Relaxed point defects in K3SmO3 (Imma)

Each is one defect in a periodic cell, named by the atoms that it adds and removes. Nearby atoms may have rearranged, and its site needn't be the most stable one. Unless it was free, the lattice is the bulk crystal's, which may come from another functional.

One O vacancy (K24O23Sm8, charge +2), relaxed in r2SCAN:
55
Lattice="-6.9485 7.5554 0 6.9485 7.5554 0 0 0 -11.1368" pbc="T T T"
O -0.093 5.672 -10.977
O 0.028 13.228 -10.907
Sm -0.229 5.856 -8.855
K -0.04 9.513 -8.751
Sm 0.054 13.161 -8.779
K -0.039 1.738 -8.638
O -1.864 7.248 -8.541
O -1.922 11.696 -8.508
O 1.736 6.876 -8.355
O -5.213 7.139 -8.355
O 1.74 11.626 -8.357
O -1.554 4.145 -8.205
O 5.341 7.248 -8.176
K -3.433 9.289 -8.075
K 3.523 9.512 -7.962
Sm -3.53 5.611 -7.93
Sm 3.707 5.858 -7.859
O -3.502 5.672 -5.803
O 3.567 5.67 -5.737
K -5.288 7.54 -5.552
K -1.735 7.557 -5.574
K -1.669 11.287 -5.565
K -1.707 3.799 -5.464
K 1.722 7.527 -5.495
O -3.552 9.488 -5.451
K 1.691 11.322 -5.491
K 1.702 3.901 -5.369
K 5.334 7.591 -5.373
O 3.484 9.425 -5.344
Sm -3.482 9.435 -3.261
Sm 3.475 9.44 -3.168
K -3.496 5.665 -3.101
K 3.531 5.686 -3.051
O -1.733 7.914 -2.907
O 1.738 3.436 -2.79
O -5.21 7.917 -2.787
O 1.737 7.895 -2.787
O -1.747 10.965 -2.837
O 1.738 10.971 -2.789
O -1.727 3.41 -2.74
O 5.21 7.914 -2.67
K -0.057 5.682 -2.526
K 0.022 13.217 -2.474
Sm 0.001 9.442 -2.407
Sm 0.01 1.881 -2.316
K 1.771 3.902 -0.21
K -1.864 7.589 -0.206
O -0.009 9.421 -0.232
O 0.083 1.93 -0.125
K 1.756 7.525 -0.079
K 1.78 11.323 -0.086
K -1.764 11.353 -0.112
K -1.8 3.732 -0.016
K -5.13 7.536 -0.024
K 5.211 7.558 -0.004

One O vacancy (K24O23Sm8, charge +1, atomic moments summing to 0.4 μB), loosely relaxed in r2SCAN:
55
Lattice="-6.9485 7.5554 0 6.9485 7.5554 0 0 0 -11.1368" pbc="T T T"
O -0.101 5.694 -10.947
O 0.023 13.225 -10.928
Sm -0.158 5.777 -8.808
Sm 0.043 13.184 -8.787
K -0.073 1.769 -8.691
K -0.002 9.5 -8.71
O -1.78 7.224 -8.461
O 1.732 7.027 -8.357
O -5.211 7.167 -8.356
O -1.784 11.704 -8.38
O 1.742 11.657 -8.356
O -1.691 4.143 -8.33
O 5.262 7.226 -8.255
K -3.394 9.319 -8.026
K 3.477 9.489 -7.999
Sm -3.512 5.635 -7.927
Sm 3.631 5.79 -7.911
O -3.496 5.668 -5.786
O 3.576 5.691 -5.771
K -5.26 7.572 -5.567
K -1.697 3.786 -5.537
K -1.705 7.532 -5.544
K 1.722 7.524 -5.532
K 5.325 7.604 -5.452
K -1.657 11.302 -5.548
K 1.689 11.328 -5.517
K 1.763 3.861 -5.4
O 3.473 9.435 -5.359
O -3.475 9.454 -5.379
Sm -3.469 9.429 -3.208
Sm 3.471 9.438 -3.19
K -3.492 5.662 -3.098
K 3.526 5.681 -3.076
O -1.737 3.414 -2.781
O 1.739 3.427 -2.788
O -5.211 7.904 -2.787
O -1.727 7.905 -2.842
O 1.736 7.892 -2.788
O -1.739 10.969 -2.795
O 1.739 10.974 -2.789
O 5.206 7.903 -2.734
K -0.051 5.677 -2.502
K 0.02 13.213 -2.479
Sm -0.004 1.878 -2.369
Sm 0.006 9.444 -2.383
O 0.001 1.898 -0.199
K 1.71 3.861 -0.175
O 0.002 9.432 -0.214
K -1.855 7.603 -0.125
K 1.783 11.329 -0.059
K -1.813 3.75 -0.028
K 1.756 7.523 -0.045
K 5.179 7.531 -0.032
K -5.159 7.573 -0.009
K -1.774 11.34 -0.036

One Sm vacancy (K24O24Sm7, charge -3), loosely relaxed in r2SCAN:
55
Lattice="-6.9485 7.5554 0 6.9485 7.5554 0 0 0 -11.1368" pbc="T T T"
O -0.001 5.666 -10.965
O -0.007 13.221 -10.963
O -0.008 1.888 -10.654
Sm -0.004 5.63 -8.805
Sm -0.006 13.249 -8.803
K -0.003 9.447 -8.749
O -1.762 7.219 -8.439
O 1.735 7.218 -8.397
O -1.747 11.667 -8.395
O 1.758 11.67 -8.433
K -0.005 1.89 -8.24
O -1.704 4.173 -8.185
O 1.71 4.17 -8.222
O -5.256 7.157 -8.185
O 5.232 7.159 -8.221
K -3.589 9.442 -8.091
K 3.579 9.44 -8.093
Sm -3.477 5.669 -7.95
Sm 3.469 5.667 -7.949
O -3.478 5.668 -5.803
O 3.47 5.666 -5.802
K -1.752 7.592 -5.586
K 1.746 11.297 -5.579
K 5.284 7.511 -5.456
K 1.748 7.582 -5.543
K -1.754 11.304 -5.544
K -1.665 3.827 -5.423
K 1.656 3.822 -5.45
K -5.29 7.508 -5.418
O -3.578 9.443 -5.423
O 3.57 9.446 -5.425
Sm 3.567 9.439 -3.203
Sm -3.561 9.452 -3.201
K -3.475 5.667 -3.125
K 3.476 5.671 -3.112
O -1.65 7.909 -2.934
O 1.684 7.914 -2.864
O -1.681 10.978 -2.868
O 1.654 10.977 -2.926
O 2.019 3.614 -2.763
O 4.942 7.726 -2.767
O -2.05 3.61 -2.704
O -4.895 7.729 -2.693
K -0.007 5.458 -2.505
K 0.008 13.431 -2.503
Sm -0.001 9.445 -2.437
K 1.624 3.607 -0.168
K -1.804 7.488 -0.17
K 5.314 7.721 -0.167
O -0.003 9.44 -0.232
K 1.793 11.398 -0.163
K -1.644 3.62 -0.123
K 1.797 7.497 -0.138
K -5.313 7.715 -0.116
K -1.799 11.387 -0.139

One Sm vacancy (K24O24Sm7, charge -2, atomic moments summing to 0.8 μB), relaxed in r2SCAN:
55
Lattice="-6.9485 7.5554 0 6.9485 7.5554 0 0 0 -11.1368" pbc="T T T"
O -0.002 5.662 -10.968
O -0.006 13.225 -10.965
O -0.008 1.887 -10.709
Sm -0.003 5.637 -8.802
Sm -0.006 13.244 -8.798
K -0.005 9.445 -8.73
O -1.77 7.21 -8.449
O 1.728 7.212 -8.385
O -1.741 11.675 -8.385
O 1.762 11.675 -8.445
K -0.006 1.893 -8.275
O 1.722 4.159 -8.263
O 5.219 7.173 -8.268
O -1.708 4.164 -8.205
O -5.256 7.17 -8.201
K -3.553 9.443 -8.085
K 3.544 9.44 -8.085
Sm -3.481 5.668 -7.943
Sm 3.469 5.668 -7.94
O -3.477 5.667 -5.79
O 3.47 5.667 -5.789
K -1.729 7.577 -5.61
K 1.722 7.565 -5.559
K -1.729 11.323 -5.562
K 1.721 11.312 -5.606
K -1.681 3.813 -5.456
K 1.669 3.806 -5.494
K 5.269 7.53 -5.502
K -5.27 7.521 -5.449
O -3.538 9.444 -5.407
O 3.531 9.446 -5.408
Sm -3.506 9.447 -3.208
Sm 3.51 9.437 -3.207
K -3.474 5.671 -3.105
K 3.478 5.669 -3.096
O -1.655 7.913 -2.929
O 1.667 10.977 -2.924
O 2.015 3.616 -2.78
O 4.948 7.721 -2.784
O 1.702 7.911 -2.843
O -1.696 10.972 -2.848
O -2.053 3.61 -2.689
O -4.897 7.729 -2.675
K -0.009 5.51 -2.498
K 0.01 13.377 -2.495
Sm 0.006 9.445 -2.426
K 1.644 3.632 -0.159
K 5.291 7.697 -0.158
O -0.005 9.44 -0.231
K -1.678 3.645 -0.075
K -1.799 7.503 -0.138
K 1.793 7.512 -0.103
K -5.28 7.688 -0.068
K -1.795 11.374 -0.106
K 1.786 11.38 -0.133

One interstitial O atom (K24O25Sm8, charge -2), relaxed in r2SCAN:
57
Lattice="-6.9485 7.5554 0 6.9485 7.5554 0 0 0 -11.1368" pbc="T T T"
K -1.815 3.703 -11.098
K -5.129 7.632 -11.102
K -1.816 7.63 -11.095
K 1.818 11.256 -11.101
O -0.202 5.667 -10.926
O 0.207 13.222 -10.926
O 3.476 5.664 -10.553
Sm -0.022 5.664 -8.763
Sm 0.025 13.219 -8.762
K 0.007 1.891 -8.683
K 0.004 9.447 -8.682
O -1.768 4.117 -8.314
O 1.629 4.094 -8.274
Sm 3.481 5.671 -8.291
O -5.171 7.208 -8.321
O -1.766 7.212 -8.313
O 1.622 7.241 -8.274
O 5.334 7.244 -8.27
O -1.622 11.646 -8.273
O 1.778 11.678 -8.316
K 3.476 9.398 -8.038
K -3.473 9.486 -8.038
Sm -3.466 5.666 -7.888
O 3.475 5.667 -5.851
O -3.473 5.663 -5.712
K -1.663 3.764 -5.561
K 1.75 3.844 -5.623
K 1.751 7.49 -5.622
K 5.199 7.489 -5.619
K -5.276 7.567 -5.567
K -1.669 7.566 -5.561
K 1.666 11.319 -5.563
K -1.748 11.399 -5.623
O -3.473 9.407 -5.379
O 3.475 9.483 -5.38
Sm 3.471 9.423 -3.224
Sm -3.477 9.461 -3.224
K -3.474 5.668 -3.054
O 1.707 3.414 -2.875
K 3.475 5.672 -2.947
O 1.702 7.92 -2.875
O 5.241 7.924 -2.869
O -1.708 10.966 -2.875
O -1.758 3.427 -2.766
O -5.197 7.903 -2.771
O -1.758 7.905 -2.761
O 1.756 10.985 -2.766
Sm 0.002 1.891 -2.374
K -0.009 5.665 -2.437
Sm 0 9.446 -2.372
K 0.006 13.219 -2.437
O 0 1.888 -0.224
O 0.002 9.443 -0.223
K 1.768 3.883 -0.02
K 1.772 7.447 -0.015
K 5.181 7.446 -0.014
K -1.764 11.438 -0.015

One interstitial O atom (K24O25Sm8, charge -1, atomic moments summing to 0.8 μB), loosely relaxed in r2SCAN:
57
Lattice="-6.9485 7.5554 0 6.9485 7.5554 0 0 0 -11.1368" pbc="T T T"
K -1.815 3.716 -11.107
K -5.131 7.618 -11.11
K -1.816 7.619 -11.105
K 1.817 11.27 -11.109
O -0.168 5.667 -10.92
O 0.171 13.222 -10.924
O 3.477 5.664 -10.505
Sm -0.028 5.663 -8.759
Sm 0.032 13.218 -8.763
K 0.004 1.891 -8.688
K 0.001 9.448 -8.687
O -1.757 4.124 -8.312
O 1.663 4.107 -8.264
Sm 3.474 5.67 -8.255
O -5.189 7.206 -8.317
O -1.753 7.206 -8.311
O 1.658 7.229 -8.267
O 5.295 7.228 -8.265
O -1.66 11.662 -8.266
O 1.761 11.679 -8.313
K 3.477 9.432 -8.044
K -3.472 9.45 -8.043
Sm -3.472 5.668 -7.896
O 3.479 5.666 -5.914
O -3.473 5.665 -5.721
K -1.68 3.77 -5.554
K 1.712 3.795 -5.618
K 1.713 7.538 -5.618
K 5.241 7.541 -5.618
K -5.263 7.562 -5.557
K -1.683 7.561 -5.554
K -1.706 11.347 -5.621
K 1.682 11.326 -5.555
O -3.473 9.428 -5.375
O 3.475 9.461 -5.378
Sm 3.474 9.423 -3.218
Sm -3.476 9.461 -3.215
K -3.473 5.669 -3.057
K 3.477 5.671 -2.994
O 1.716 3.438 -2.862
O 1.712 7.896 -2.863
O 5.238 7.899 -2.864
O -1.713 10.989 -2.868
O -1.757 3.417 -2.771
O -5.195 7.914 -2.774
O -1.755 7.917 -2.768
O 1.758 10.973 -2.772
Sm 0.003 1.892 -2.383
K -0.041 5.665 -2.441
Sm 0.002 9.446 -2.382
K 0.04 13.219 -2.446
O -0.002 1.888 -0.23
O 0.001 9.444 -0.229
K 1.746 3.85 -0.012
K 1.749 7.48 -0.012
K 5.202 7.479 -0.014
K -1.743 11.406 -0.015

One interstitial K atom (K25O24Sm8, charge +1), relaxed in r2SCAN:
57
Lattice="-6.9485 7.5554 0 6.9485 7.5554 0 0 0 -11.1368" pbc="T T T"
K -1.742 3.686 -11.129
O 0 13.134 -11.032
O -0.001 5.603 -10.929
K 0.019 1.314 -9.185
Sm 0.014 13.053 -8.87
Sm 0.013 5.676 -8.77
K 0.009 9.382 -8.758
O -5.212 7.099 -8.471
O -1.768 11.592 -8.461
O 1.79 11.588 -8.46
O 5.258 7.101 -8.43
O -1.741 7.156 -8.385
O 1.779 7.155 -8.419
O -1.646 4.078 -8.178
O 1.666 4.079 -8.174
K -3.481 9.408 -8.082
K 3.506 9.407 -8.081
Sm -3.481 5.62 -7.984
Sm 3.507 5.622 -7.982
K 0.007 2.702 -6.874
O -3.627 5.726 -5.83
O 3.632 5.727 -5.827
K 1.778 7.593 -5.658
K -5.321 7.548 -5.629
K -1.778 7.591 -5.638
K 5.322 7.55 -5.608
K -1.668 11.264 -5.637
K 1.667 11.268 -5.645
O -3.591 9.49 -5.417
O 3.586 9.49 -5.413
K -1.897 4.072 -5.236
K 1.897 4.08 -5.238
Sm -3.495 9.394 -3.251
Sm 3.465 9.394 -3.249
K -3.577 5.685 -3.102
K 3.552 5.686 -3.098
O 1.735 7.837 -2.874
O 5.2 7.85 -2.875
O -5.24 7.851 -2.904
O -1.737 10.913 -2.893
O 1.709 10.913 -2.895
O -1.776 7.838 -2.844
O -1.792 3.393 -2.712
O 1.761 3.391 -2.718
K -0.012 13.114 -2.604
Sm -0.016 1.836 -2.499
Sm -0.014 9.371 -2.462
K -0.014 5.633 -2.44
O -0.001 1.763 -0.393
O -0.002 9.369 -0.296
K -5.131 7.385 -0.245
K 5.132 7.39 -0.22
K 1.781 7.5 -0.057
K -1.793 11.242 -0.112
K 1.791 11.239 -0.121
K 1.74 3.689 -0.007
K -1.785 7.503 -0.034

One interstitial Sm atom (K24O24Sm9, charge +3), loosely relaxed in r2SCAN:
57
Lattice="-6.9485 7.5554 0 6.9485 7.5554 0 0 0 -11.1368" pbc="T T T"
K -1.745 3.765 -11.08
K 1.742 3.762 -11.076
K -1.691 7.636 -11.067
K 1.69 7.634 -11.077
O -0.001 5.676 -10.866
O -0.004 13.425 -10.839
Sm 0.005 0.277 -9.781
Sm 0.001 5.714 -8.723
K 0.002 9.278 -8.657
Sm -0.006 12.713 -8.673
O -5.297 7.206 -8.485
O 5.325 7.196 -8.457
O -1.793 11.546 -8.401
O 1.786 11.55 -8.388
O -1.708 4.144 -8.256
O -1.767 7.193 -8.325
O 1.777 7.193 -8.34
O 1.706 4.144 -8.246
Sm -3.424 5.642 -7.965
Sm 3.423 5.641 -7.962
K -3.461 9.423 -8.034
K 3.461 9.426 -8.033
K -0.002 2.394 -7.606
O -3.525 5.7 -5.841
O 3.52 5.698 -5.839
K -5.264 7.566 -5.584
K 1.729 7.589 -5.55
K 5.26 7.563 -5.577
K -1.712 11.307 -5.553
K -1.732 7.589 -5.545
K 1.709 11.309 -5.548
K -1.74 3.913 -5.417
K 1.735 3.914 -5.411
O -3.528 9.486 -5.372
O 3.523 9.485 -5.374
K -3.418 5.639 -3.201
K 3.417 5.639 -3.198
Sm -3.479 9.471 -3.209
Sm 3.478 9.47 -3.21
O -5.27 7.92 -2.929
O 5.266 7.92 -2.923
O -1.718 11.001 -2.827
O 1.721 11.002 -2.819
O -1.734 3.423 -2.716
O 1.736 3.422 -2.706
O -1.817 7.919 -2.651
O 1.81 7.918 -2.664
K -0.001 13.167 -2.66
Sm -0.001 1.897 -2.406
K -0.002 5.685 -2.387
Sm -0.001 9.444 -2.363
K -4.671 7.162 -0.649
K 4.672 7.166 -0.643
O -0.003 1.796 -0.179
O 0 9.583 -0.196
K -1.839 11.343 -0.133
K 1.835 11.346 -0.128

One interstitial Sm atom (K24O24Sm9, charge +2, atomic moments summing to 0.5 μB), loosely relaxed in r2SCAN:
57
Lattice="-6.9485 7.5554 0 6.9485 7.5554 0 0 0 -11.1368" pbc="T T T"
K -1.742 3.741 -11.085
K 1.751 3.748 -11.086
K -1.703 7.629 -11.081
K 1.699 7.629 -11.089
O -0.001 5.667 -10.884
O -0.01 13.44 -10.773
Sm 0.002 0.281 -9.762
Sm 0.002 5.705 -8.739
K 0.002 9.304 -8.664
O -5.245 7.249 -8.525
O 5.27 7.247 -8.486
Sm -0.004 12.749 -8.519
O 1.763 7.197 -8.361
O -1.811 11.556 -8.432
O 1.809 11.56 -8.427
O -1.699 4.135 -8.269
O 1.7 4.135 -8.264
O -1.752 7.197 -8.348
Sm -3.414 5.645 -7.977
Sm 3.417 5.645 -7.974
K -3.456 9.429 -8.029
K 3.457 9.432 -8.027
K -0.002 2.377 -7.574
O -3.441 5.704 -5.854
O 3.436 5.703 -5.852
K -5.258 7.515 -5.588
K 5.255 7.512 -5.579
K -1.711 7.618 -5.566
K 1.709 7.622 -5.575
K -1.731 11.348 -5.531
K 1.728 11.347 -5.532
K -1.723 3.894 -5.418
K 1.719 3.892 -5.419
O -3.534 9.481 -5.364
O 3.533 9.483 -5.361
K -3.425 5.643 -3.211
K 3.418 5.644 -3.211
Sm -3.482 9.467 -3.207
Sm 3.478 9.467 -3.204
O -5.258 7.918 -2.91
O 5.25 7.92 -2.9
O -1.737 10.997 -2.779
O 1.735 10.998 -2.771
K -0.001 13.17 -2.752
O -1.727 3.425 -2.723
O 1.726 3.426 -2.722
O -1.806 7.912 -2.677
O 1.794 7.911 -2.692
Sm 0 1.882 -2.409
K -0.004 5.684 -2.4
Sm -0.003 9.448 -2.366
K -4.701 7.127 -0.623
K 4.696 7.118 -0.621
O 0.012 1.782 -0.195
O -0.001 9.549 -0.204
K -1.794 11.362 -0.08
K 1.79 11.366 -0.077

O in place of one K atom (K23O25Sm8, charge -1), loosely relaxed in r2SCAN:
56
Lattice="-6.9485 7.5554 0 6.9485 7.5554 0 0 0 -11.1368" pbc="T T T"
K 1.726 3.788 -11.135
K 1.785 7.577 -11.115
K -1.997 11.063 -11.065
O -0.416 12.86 -11.057
O -0.03 5.729 -10.93
O 0.724 13.856 -10.948
K 0.09 1.827 -8.796
Sm -0.015 5.682 -8.772
Sm 0.04 13.276 -8.804
K 0.007 9.474 -8.662
O 1.765 4.156 -8.384
O -1.765 7.232 -8.372
O 5.205 7.213 -8.425
O 1.742 11.707 -8.385
O -1.739 4.163 -8.34
O 1.714 7.221 -8.301
O -1.702 11.709 -8.286
K 3.512 9.471 -8.072
O -5.317 7.176 -8.012
K -3.515 9.431 -8.028
Sm -3.495 5.71 -7.917
Sm 3.495 5.686 -7.944
O -3.412 5.657 -5.753
O 3.51 5.703 -5.776
K -1.649 3.773 -5.606
K 1.728 3.8 -5.56
K -1.679 7.581 -5.579
K 5.307 7.598 -5.61
K 1.724 11.366 -5.56
K -5.218 7.57 -5.486
K 1.722 7.563 -5.545
K -1.648 11.388 -5.545
O -3.415 9.504 -5.377
O 3.485 9.457 -5.393
Sm -3.457 9.473 -3.21
Sm 3.516 9.474 -3.224
K -3.459 5.725 -3.063
K 3.57 5.698 -3.072
O -1.69 3.466 -2.88
O -5.209 8 -2.947
O 1.804 3.501 -2.757
O -1.696 7.94 -2.822
O 1.774 7.938 -2.772
O 5.247 7.954 -2.808
O -1.701 10.999 -2.78
O 1.784 11.007 -2.775
K 0.037 5.702 -2.469
Sm 0.052 1.936 -2.363
Sm 0.021 9.48 -2.355
K 0.14 13.356 -2.422
O -0.149 2.106 -0.24
O -0.03 9.417 -0.192
K -1.876 3.908 -0.044
K -1.926 7.542 -0.03
K 5.325 7.596 -0.046
K 1.726 11.41 -0.024

O in place of one K atom (K23O25Sm8, charge -3), loosely relaxed in r2SCAN:
56
Lattice="-6.9485 7.5554 0 6.9485 7.5554 0 0 0 -11.1368" pbc="T T T"
O -0.065 5.734 -11.019
O -0.062 13.145 -11.015
K 1.767 7.614 -10.835
K 1.769 11.268 -10.832
Sm -0.348 5.616 -8.876
Sm -0.338 13.262 -8.871
O -2.151 4.171 -8.697
O 4.791 7.145 -8.716
K -0.425 1.881 -8.64
O -2.137 7.196 -8.611
K -0.199 9.444 -8.587
O -2.127 11.691 -8.577
O 1.421 4.135 -8.45
O -5.535 7.198 -8.423
K -3.779 9.45 -8.133
O 1.219 11.777 -8.06
Sm -3.803 5.615 -8.004
Sm 3.137 5.718 -7.998
O 1.19 7.097 -8.035
O -3.487 5.642 -5.869
O 3.458 5.697 -5.865
K -1.64 7.471 -5.857
K -1.827 3.533 -5.834
K 5.124 7.796 -5.838
K -1.648 11.429 -5.833
K 1.707 3.699 -5.62
K -5.239 7.639 -5.615
O -3.247 9.447 -5.495
K 1.629 7.517 -5.415
K 1.642 11.359 -5.427
O 3.213 9.436 -5.162
O 0.027 1.885 -5.098
Sm -3.246 9.445 -3.333
K -3.283 5.663 -3.2
K 3.664 5.662 -3.193
Sm 3.627 9.444 -3.083
O -1.441 7.904 -3
O -1.452 10.981 -2.967
O 5.311 7.834 -2.855
Sm 0.126 1.88 -2.83
O -1.636 3.491 -2.844
O 2.062 3.442 -2.725
O -4.87 7.886 -2.708
K 0.201 5.652 -2.515
O 1.935 10.997 -2.466
K 0.202 13.238 -2.513
O 1.947 7.887 -2.449
Sm 0.193 9.441 -2.295
O -0.039 1.888 -0.373
K -1.802 3.71 -0.231
K -1.892 7.536 -0.208
K 5.151 7.611 -0.242
K -1.894 11.341 -0.19
O -0.092 9.441 -0.138
K 1.659 3.732 -0.039
K -5.291 7.603 -0.022

O in place of one K atom (K23O25Sm8, charge -2, atomic moments summing to 0.8 μB), loosely relaxed in r2SCAN:
56
Lattice="-6.9485 7.5554 0 6.9485 7.5554 0 0 0 -11.1368" pbc="T T T"
O -0.059 5.737 -10.959
K -5.235 7.551 -10.951
O -0.098 13.157 -11.002
K 1.705 3.756 -10.922
K 1.788 7.661 -10.653
K 1.768 11.238 -10.682
Sm -0.596 5.622 -8.864
O 4.485 7.122 -8.874
Sm -0.583 13.251 -8.89
K -0.646 1.874 -8.798
O -2.454 4.177 -8.827
O -2.441 7.199 -8.753
K -0.481 9.445 -8.681
O -2.436 11.674 -8.736
O 1.096 4.11 -8.258
O -5.845 7.198 -8.283
K -4.033 9.425 -8.069
Sm -4.049 5.621 -7.991
Sm 2.89 5.684 -7.995
O 0.919 11.774 -7.966
O 0.91 7.094 -7.933
K -1.82 3.566 -6.024
K -1.671 7.479 -6.002
K 5.087 7.75 -6.046
K -1.674 11.394 -6.015
O -3.529 5.608 -5.891
O 3.382 5.678 -5.887
O -3.312 9.436 -5.477
K 1.646 3.7 -5.446
K -5.25 7.533 -5.392
K 1.615 7.6 -5.364
K 1.606 11.295 -5.379
O 3.319 9.459 -5.154
O -0.024 1.814 -5.033
K 3.893 5.685 -3.261
Sm -3 9.451 -3.344
K -3.042 5.661 -3.239
O -1.143 7.926 -3.158
Sm 3.87 9.501 -3.116
O -1.168 10.982 -3.124
O 5.667 7.901 -3.046
O -1.336 3.512 -2.875
Sm 0.405 1.956 -2.57
O 2.314 3.445 -2.603
O -4.613 7.934 -2.559
K 0.462 13.21 -2.459
K 0.455 5.698 -2.426
O 2.231 11.012 -2.356
O 2.303 7.928 -2.293
Sm 0.453 9.45 -2.315
O 0.002 1.868 -0.363
K -1.879 7.542 -0.376
K 5.102 7.564 -0.414
K -1.885 11.317 -0.372
K -1.829 3.758 -0.319
O -0.065 9.436 -0.213

O in place of one Sm atom (K24O25Sm7, charge -1, atomic moments summing to 1.7 μB), loosely relaxed in r2SCAN:
56
Lattice="-6.9485 7.5554 0 6.9485 7.5554 0 0 0 -11.1368" pbc="T T T"
O 0.004 5.653 -10.977
O 0.002 13.248 -11.011
O 0.028 1.913 -10.739
Sm 0.031 5.662 -8.813
K 0.029 9.456 -8.77
Sm 0.027 13.233 -8.845
O 1.787 11.686 -8.48
O -1.715 7.208 -8.42
O 1.779 7.21 -8.447
O -1.715 11.687 -8.428
K 0.038 1.891 -8.261
O -1.675 4.134 -8.275
O 1.754 4.14 -8.329
O -5.201 7.197 -8.343
O 5.273 7.207 -8.304
K -3.478 9.44 -8.091
K 3.534 9.44 -8.086
Sm -3.444 5.667 -7.989
Sm 3.508 5.676 -7.988
O -3.473 5.661 -5.835
O 3.482 5.664 -5.835
K -1.726 7.573 -5.594
K 1.725 7.571 -5.63
K -1.722 11.307 -5.592
K 1.72 11.307 -5.644
K -1.696 3.814 -5.464
K 1.688 3.819 -5.539
K -5.267 7.509 -5.543
K 5.26 7.516 -5.475
O -3.557 9.441 -5.415
O 3.547 9.444 -5.404
Sm -3.524 9.428 -3.229
Sm 3.432 9.425 -3.218
K -3.525 5.659 -3.148
K 3.429 5.655 -3.15
O 1.629 10.961 -2.964
O -1.744 7.904 -2.887
O 1.636 7.9 -2.93
O -1.745 10.959 -2.89
O -4.962 7.688 -2.772
O 2.003 3.63 -2.729
O 4.837 7.681 -2.704
O -2.139 3.622 -2.624
K -0.056 5.481 -2.498
Sm -0.043 9.433 -2.463
K -0.051 13.366 -2.542
O 0.012 1.938 -1.024
O 0.002 9.444 -0.274
K 1.78 7.525 -0.15
K -5.225 7.61 -0.166
K 1.779 11.372 -0.188
K 1.747 3.755 -0.114
K -1.773 7.523 -0.112
K 5.243 7.635 -0.132
K -1.77 11.368 -0.125
K -1.737 3.733 -0.048

K in place of one O atom (K25O23Sm8, charge +3), loosely relaxed in r2SCAN:
56
Lattice="-6.9485 7.5554 0 6.9485 7.5554 0 0 0 -11.1368" pbc="T T T"
K 1.866 7.612 -11.117
K -1.665 3.759 -11.015
K -5.036 7.529 -10.997
O 0.253 5.569 -10.872
O 0.047 13.227 -10.858
K 1.369 3.606 -9.516
O -2.188 7.189 -8.867
Sm -0.343 6.039 -8.836
Sm -0.069 13.08 -8.751
K -0.101 9.527 -8.737
O -2.073 11.661 -8.457
K -0.208 1.526 -8.369
O 5.142 7.216 -8.389
O 1.698 11.585 -8.401
O -1.237 4.151 -8.127
O -5.417 7.054 -8.091
O 1.529 6.934 -8.012
K -3.459 9.231 -8.04
Sm -3.658 5.614 -7.917
K 3.416 9.481 -7.886
Sm 3.577 5.873 -7.848
O -3.476 5.643 -5.804
K 1.794 3.87 -5.655
O 3.708 5.729 -5.743
K -1.672 7.501 -5.635
O -3.465 9.414 -5.48
K -1.649 11.27 -5.508
K 1.701 11.295 -5.498
K -1.624 3.835 -5.387
K -5.263 7.492 -5.4
K 5.399 7.674 -5.433
K 1.752 7.506 -5.333
O 3.537 9.455 -5.278
Sm -3.481 9.375 -3.295
O 1.526 3.336 -3.23
K 3.707 5.837 -3.176
K -3.52 5.631 -3.085
O -1.651 7.91 -3.058
Sm 3.484 9.47 -3.101
O 1.648 10.972 -2.862
O 5.291 7.95 -2.74
K -0.115 5.687 -2.563
O -5.135 7.911 -2.572
O 1.785 7.897 -2.62
O -1.951 10.947 -2.601
O -1.819 3.423 -2.483
Sm -0.006 9.445 -2.375
K 0.05 13.242 -2.405
Sm 0.036 1.896 -2.273
K 2.202 4.275 -1.066
K -1.8 7.477 -0.389
O 0.006 9.373 -0.202
O 0.345 2.058 -0.055
K 1.808 11.327 -0.108
K 5.332 7.634 -0.007
K -1.731 11.29 0

K in place of one O atom (K25O23Sm8, charge +2, atomic moments summing to 0.5 μB), loosely relaxed in r2SCAN:
56
Lattice="-6.9485 7.5554 0 6.9485 7.5554 0 0 0 -11.1368" pbc="T T T"
K -1.844 3.788 -11.052
K 1.832 7.64 -11.079
K -5.139 7.601 -10.995
K -1.726 11.271 -11.027
O 0.054 5.65 -10.946
O 0.084 13.189 -10.86
K 1.056 3.487 -9.817
Sm -0.217 6.064 -8.825
K 0.016 9.531 -8.702
Sm 0.096 13.103 -8.727
O -1.982 7.293 -8.647
O 1.91 11.619 -8.495
O 5.204 7.137 -8.394
K -0.232 1.507 -8.298
O -1.276 4.226 -8.117
O 1.695 7.031 -8.138
O -5.282 7.124 -8.078
O -1.626 11.647 -8.148
K -3.373 9.344 -7.972
K 3.41 9.376 -7.968
Sm -3.504 5.64 -7.884
Sm 3.678 5.718 -7.927
O -3.444 5.633 -5.756
O 3.598 5.653 -5.807
K 1.744 3.826 -5.583
K -1.7 7.563 -5.591
K 1.708 11.283 -5.6
K 5.346 7.583 -5.543
K -1.635 3.8 -5.389
K -5.248 7.479 -5.368
K 1.751 7.479 -5.434
O -3.503 9.43 -5.376
K -1.645 11.274 -5.438
O 3.525 9.42 -5.345
K 3.735 5.806 -3.275
Sm -3.519 9.424 -3.202
Sm 3.459 9.441 -3.167
O 1.532 3.376 -3.088
K -3.545 5.629 -3.073
O -1.694 7.93 -2.973
O 5.284 7.921 -2.876
O 1.633 10.95 -2.936
K -0.208 5.7 -2.58
O 1.802 7.845 -2.631
O -5.155 7.915 -2.551
O -1.898 10.968 -2.567
O -1.864 3.409 -2.548
Sm -0.013 9.433 -2.366
K 0.038 13.221 -2.393
Sm -0.034 1.872 -2.272
K 2.207 4.686 -1.096
K -1.861 7.578 -0.258
O 0.029 9.397 -0.202
O -0.083 1.844 -0.076
K 5.193 7.431 -0.06
K 1.823 11.323 -0.144
